Relaxed structures from a DFT study of these cases:
- S in place of one Si atom in the top plane of the Si-terminated NbSi2(10-12) surface
- S in place of one Si atom 0.4 Å below the Si-terminated NbSi2(10-12) surface
- S in place of one Si atom 1.9 Å below the Si-terminated NbSi2(10-12) surface
- S in place of one Si atom 4.1 Å below the Si-terminated NbSi2(10-12) surface

They can include metastable forms, forms that only their symmetry keeps from distorting, and reference structures, such as a clean host or a free molecule. Many lattices were held, and may come from another functional. Learned potentials proposed many of the starting structures, and made any amorphous part.

A slab (24 Nb, 1 S and 51 Si atoms), relaxed in rev-vdW-DF2 with the first 24 atoms held:
76
Lattice="9.6135 0 0 0 10.6258 0 0 0 23.9" pbc="T T F"
Si 1.15 6.619 5.537
Si 5.957 6.619 5.537
Si 3.553 10.208 5.5
Si 8.36 10.208 5.5
Si 2.403 2.51 5.987
Si 7.21 2.51 5.987
Si 3.657 5.579 6.362
Si 8.464 5.579 6.362
Nb 1.202 9.098 6.381
Nb 6.008 9.098 6.381
Nb 0 1.47 6.812
Nb 4.807 1.47 6.812
Nb 1.202 4.468 7.243
Nb 6.008 4.468 7.243
Si 3.657 7.987 7.262
Si 8.464 7.987 7.262
Si 2.403 0.43 7.637
Si 7.21 0.43 7.637
Si 3.553 3.358 8.124
Si 8.36 3.358 8.124
Si 1.15 6.947 8.087
Si 5.957 6.947 8.087
Si 0 9.874 8.573
Si 4.807 9.874 8.573
Si 1.254 2.302 8.931
Si 6.06 2.305 8.928
Nb 3.595 5.828 8.975
Nb 8.402 5.831 8.978
Nb 2.391 8.821 9.418
Nb 7.197 8.826 9.415
Nb 3.597 1.199 9.838
Nb 8.403 1.199 9.84
Si 1.246 4.712 9.827
Si 6.051 4.712 9.825
Si 4.795 7.8 10.219
Si 9.604 7.799 10.218
Si 1.136 0.093 10.73
Si 5.94 0.1 10.725
Si 3.551 3.684 10.7
Si 8.369 3.685 10.685
Si 2.389 6.616 11.144
Si 7.181 6.623 11.146
Nb 1.193 2.582 11.561
Nb 6.009 2.588 11.559
Si 3.655 9.685 11.568
Si 8.461 9.694 11.561
Nb 0.005 5.605 11.969
Nb 4.81 5.589 11.984
Si 3.634 1.465 12.434
Nb 1.181 8.562 12.415
Nb 5.994 8.589 12.402
Si 8.466 1.487 12.453
Si 7.23 4.585 12.745
Si 2.38 4.556 12.809
Si 3.525 7.448 13.283
Si 8.341 7.459 13.265
Si 1.17 0.379 13.356
Si 6.004 0.397 13.354
Si 4.737 3.299 13.726
Si 9.596 3.337 13.804
Nb 8.383 9.916 14.144
Si 5.993 6.503 14.203
Nb 3.577 9.911 14.156
Si 1.216 6.47 14.282
Nb 2.373 2.337 14.51
Nb 7.163 2.397 14.536
Nb 3.658 5.281 14.933
Nb 8.357 5.272 14.945
Si 6.044 8.973 15.044
Si 1.214 8.953 15.062
Si 0.01 1.312 15.31
Si 4.835 1.293 15.31
Si 1.191 4.428 15.685
Si 4.019 7.707 15.673
Si 8.77 7.725 15.667
S 6.125 4.372 15.753

A slab (24 Nb, 1 S and 51 Si atoms), relaxed in rev-vdW-DF2 with the first 24 atoms held:
76
Lattice="9.6135 0 0 0 10.6258 0 0 0 23.9" pbc="T T F"
Si 1.15 6.619 5.537
Si 5.957 6.619 5.537
Si 3.553 10.208 5.5
Si 8.36 10.208 5.5
Si 2.403 2.51 5.987
Si 7.21 2.51 5.987
Si 3.657 5.579 6.362
Si 8.464 5.579 6.362
Nb 1.202 9.098 6.381
Nb 6.008 9.098 6.381
Nb 0 1.47 6.812
Nb 4.807 1.47 6.812
Nb 1.202 4.468 7.243
Nb 6.008 4.468 7.243
Si 3.657 7.987 7.262
Si 8.464 7.987 7.262
Si 2.403 0.43 7.637
Si 7.21 0.43 7.637
Si 3.553 3.358 8.124
Si 8.36 3.358 8.124
Si 1.15 6.947 8.087
Si 5.957 6.947 8.087
Si 0 9.874 8.573
Si 4.807 9.874 8.573
Si 1.252 2.304 8.928
Si 6.061 2.306 8.923
Nb 3.594 5.83 8.972
Nb 8.402 5.834 8.985
Nb 2.391 8.823 9.419
Nb 7.199 8.823 9.415
Nb 3.603 1.2 9.837
Nb 8.408 1.201 9.836
Si 1.238 4.721 9.828
Si 6.057 4.715 9.821
Si 4.801 7.796 10.228
Si 9.604 7.797 10.221
Si 1.137 0.096 10.715
Si 5.942 0.096 10.707
Si 3.551 3.684 10.681
Si 8.359 3.693 10.708
Si 2.389 6.614 11.148
Si 7.186 6.619 11.164
Nb 1.193 2.582 11.55
Nb 6.009 2.592 11.533
Si 3.663 9.693 11.557
Si 8.463 9.689 11.566
Nb 0.003 5.608 11.983
Nb 4.81 5.582 11.956
Si 3.67 1.498 12.445
Nb 1.185 8.567 12.407
Nb 5.999 8.568 12.432
Si 8.444 1.489 12.457
Si 2.401 4.545 12.8
Si 7.196 4.536 12.856
Si 1.164 0.404 13.295
Si 5.997 0.429 13.266
Si 3.54 7.454 13.272
Si 8.329 7.478 13.301
Si 0.012 3.334 13.759
Si 4.797 3.355 13.75
Nb 3.556 9.942 14.128
Si 6.014 6.454 14.2
Nb 8.392 9.943 14.152
Si 1.237 6.508 14.286
Nb 2.395 2.327 14.509
Nb 7.201 2.379 14.623
Nb 3.637 5.333 14.914
Nb 8.449 5.274 14.979
Si 1.231 9.02 15.048
Si 5.987 9.173 15.075
Si 4.941 1.179 15.335
Si 0.109 1.253 15.331
Si 1.295 4.425 15.637
Si 4.039 7.756 15.644
Si 8.846 7.73 15.688
S 7.486 3.752 16.553

A slab (24 Nb, 1 S and 51 Si atoms), relaxed in rev-vdW-DF2 with the first 24 atoms held:
76
Lattice="9.6135 0 0 0 10.6258 0 0 0 23.9" pbc="T T F"
Si 1.15 6.619 5.537
Si 5.957 6.619 5.537
Si 3.553 10.208 5.5
Si 8.36 10.208 5.5
Si 2.403 2.51 5.987
Si 7.21 2.51 5.987
Si 3.657 5.579 6.362
Si 8.464 5.579 6.362
Nb 1.202 9.098 6.381
Nb 6.008 9.098 6.381
Nb 0 1.47 6.812
Nb 4.807 1.47 6.812
Nb 1.202 4.468 7.243
Nb 6.008 4.468 7.243
Si 3.657 7.987 7.262
Si 8.464 7.987 7.262
Si 2.403 0.43 7.637
Si 7.21 0.43 7.637
Si 3.553 3.358 8.124
Si 8.36 3.358 8.124
Si 1.15 6.947 8.087
Si 5.957 6.947 8.087
Si 0 9.874 8.573
Si 4.807 9.874 8.573
Si 1.254 2.304 8.934
Si 6.063 2.307 8.932
Nb 3.591 5.831 8.975
Nb 8.4 5.834 8.977
Nb 2.393 8.821 9.419
Nb 7.195 8.828 9.413
Nb 3.599 1.203 9.836
Nb 8.408 1.201 9.835
Si 1.242 4.715 9.828
Si 6.052 4.718 9.826
Si 4.796 7.8 10.218
Si 9.598 7.801 10.213
Si 1.146 0.097 10.716
Si 5.939 0.098 10.727
Si 3.553 3.692 10.696
Si 8.361 3.696 10.7
Si 2.387 6.61 11.148
Si 7.187 6.621 11.151
Nb 1.206 2.58 11.575
Nb 5.999 2.592 11.555
Si 3.651 9.695 11.559
Si 8.451 9.683 11.562
Nb 0.003 5.623 11.968
Nb 4.813 5.607 11.969
Si 8.449 1.476 12.412
Nb 1.185 8.567 12.391
Nb 5.989 8.578 12.412
Si 3.663 1.483 12.451
Si 2.391 4.566 12.798
Si 7.189 4.562 12.798
Si 1.177 0.392 13.306
Si 5.992 0.405 13.349
Si 3.539 7.469 13.262
Si 8.337 7.479 13.273
Si 4.78 3.341 13.795
Si 9.609 3.384 13.763
Nb 3.567 9.937 14.141
Nb 8.429 9.974 14.149
Si 1.184 6.483 14.301
Si 5.988 6.488 14.296
Nb 2.365 2.335 14.518
Nb 7.236 2.348 14.516
Nb 3.602 5.316 14.934
Nb 8.402 5.317 14.936
Si 1.252 8.891 15.03
Si 6.037 8.996 15.044
Si 4.849 1.351 15.316
S 9.441 1.352 15.401
Si 1.179 4.441 15.689
Si 5.978 4.395 15.681
Si 3.901 7.754 15.661
Si 8.718 7.762 15.668

A slab (24 Nb, 1 S and 51 Si atoms), relaxed in rev-vdW-DF2 with the first 24 atoms held:
76
Lattice="9.6135 0 0 0 10.6258 0 0 0 23.9" pbc="T T F"
Si 1.15 6.619 5.537
Si 5.957 6.619 5.537
Si 3.553 10.208 5.5
Si 8.36 10.208 5.5
Si 2.403 2.51 5.987
Si 7.21 2.51 5.987
Si 3.657 5.579 6.362
Si 8.464 5.579 6.362
Nb 1.202 9.098 6.381
Nb 6.008 9.098 6.381
Nb 0 1.47 6.812
Nb 4.807 1.47 6.812
Nb 1.202 4.468 7.243
Nb 6.008 4.468 7.243
Si 3.657 7.987 7.262
Si 8.464 7.987 7.262
Si 2.403 0.43 7.637
Si 7.21 0.43 7.637
Si 3.553 3.358 8.124
Si 8.36 3.358 8.124
Si 1.15 6.947 8.087
Si 5.957 6.947 8.087
Si 0 9.874 8.573
Si 4.807 9.874 8.573
Si 1.251 2.302 8.928
Si 6.058 2.308 8.956
Nb 3.599 5.831 8.975
Nb 8.404 5.83 8.977
Nb 2.389 8.827 9.408
Nb 7.196 8.832 9.414
Nb 3.593 1.194 9.832
Nb 8.404 1.198 9.838
Si 1.242 4.715 9.825
Si 6.058 4.719 9.823
Si 4.805 7.799 10.218
Si 9.599 7.806 10.213
Si 1.133 0.087 10.728
Si 5.95 0.119 10.715
Si 3.561 3.683 10.7
Si 8.361 3.682 10.696
Si 2.383 6.625 11.14
Si 7.19 6.631 11.14
Nb 1.209 2.571 11.554
Nb 5.98 2.613 11.638
Si 3.644 9.655 11.557
Si 8.459 9.691 11.572
Nb 4.809 5.626 11.929
Nb -0.001 5.61 11.963
Si 3.616 1.389 12.405
Si 8.482 1.478 12.448
Nb 1.174 8.56 12.408
Nb 5.986 8.571 12.425
Si 2.368 4.566 12.75
Si 7.231 4.603 12.776
Si 5.993 0.385 13.289
Si 3.523 7.446 13.274
Si 8.329 7.467 13.274
Si 1.172 0.386 13.364
Si 0.003 3.316 13.81
S 4.825 3.241 13.98
Nb 3.588 9.917 14.143
Si 6.004 6.465 14.248
Nb 8.388 9.931 14.163
Si 1.199 6.468 14.279
Nb 2.435 2.348 14.488
Nb 7.177 2.343 14.491
Nb 3.648 5.237 14.865
Nb 8.431 5.303 14.944
Si 1.231 8.961 15.043
Si 5.995 9.033 15.09
Si 0.075 1.34 15.328
Si 5.05 1.04 15.438
Si 1.217 4.4 15.675
Si 4.043 7.663 15.659
Si 8.747 7.734 15.666
Si 6.051 4.503 15.77

A slab (24 Nb, 1 S and 51 Si atoms), relaxed in rev-vdW-DF2 with the first 24 atoms held:
76
Lattice="9.6135 0 0 0 10.6258 0 0 0 23.9" pbc="T T F"
Si 1.15 6.619 5.537
Si 5.957 6.619 5.537
Si 3.553 10.208 5.5
Si 8.36 10.208 5.5
Si 2.403 2.51 5.987
Si 7.21 2.51 5.987
Si 3.657 5.579 6.362
Si 8.464 5.579 6.362
Nb 1.202 9.098 6.381
Nb 6.008 9.098 6.381
Nb 0 1.47 6.812
Nb 4.807 1.47 6.812
Nb 1.202 4.468 7.243
Nb 6.008 4.468 7.243
Si 3.657 7.987 7.262
Si 8.464 7.987 7.262
Si 2.403 0.43 7.637
Si 7.21 0.43 7.637
Si 3.553 3.358 8.124
Si 8.36 3.358 8.124
Si 1.15 6.947 8.087
Si 5.957 6.947 8.087
Si 0 9.874 8.573
Si 4.807 9.874 8.573
Si 1.25 2.313 8.925
Si 6.065 2.303 8.932
Nb 3.591 5.834 8.979
Nb 8.385 5.825 8.975
Nb 2.386 8.821 9.422
Nb 7.215 8.836 9.471
Nb 3.598 1.207 9.833
Si 1.244 4.72 9.824
Si 6.032 4.712 9.828
Nb 8.396 1.162 9.867
Si 0.041 7.722 10.165
Si 4.787 7.802 10.218
Si 1.217 0.146 10.689
Si 5.877 0.118 10.716
Si 3.547 3.694 10.699
Si 8.349 3.693 10.682
Si 2.381 6.621 11.17
Si 7.173 6.589 11.16
S 8.483 9.71 11.526
Nb 1.178 2.598 11.552
Nb 6.001 2.592 11.564
Si 3.639 9.689 11.568
Nb 4.796 5.617 11.973
Nb 9.606 5.614 11.964
Si 3.656 1.489 12.445
Nb 1.117 8.598 12.386
Nb 5.992 8.583 12.388
Si 8.47 1.613 12.477
Si 2.376 4.562 12.807
Si 7.184 4.559 12.816
Si 1.18 0.416 13.327
Si 8.297 7.396 13.314
Si 3.506 7.473 13.278
Si 5.944 0.417 13.357
Si 4.787 3.347 13.808
Si 9.607 3.375 13.829
Nb 8.379 9.916 14.008
Nb 3.568 9.932 14.142
Si 1.164 6.487 14.29
Si 5.962 6.482 14.303
Nb 7.19 2.347 14.542
Nb 2.38 2.35 14.519
Nb 3.585 5.322 14.946
Nb 8.39 5.324 14.962
Si 1.177 8.993 15.021
Si 6.029 8.964 15.019
Si 0.025 1.303 15.294
Si 4.826 1.346 15.334
Si 1.164 4.425 15.716
Si 5.958 4.41 15.708
Si 3.916 7.753 15.674
Si 8.742 7.778 15.685
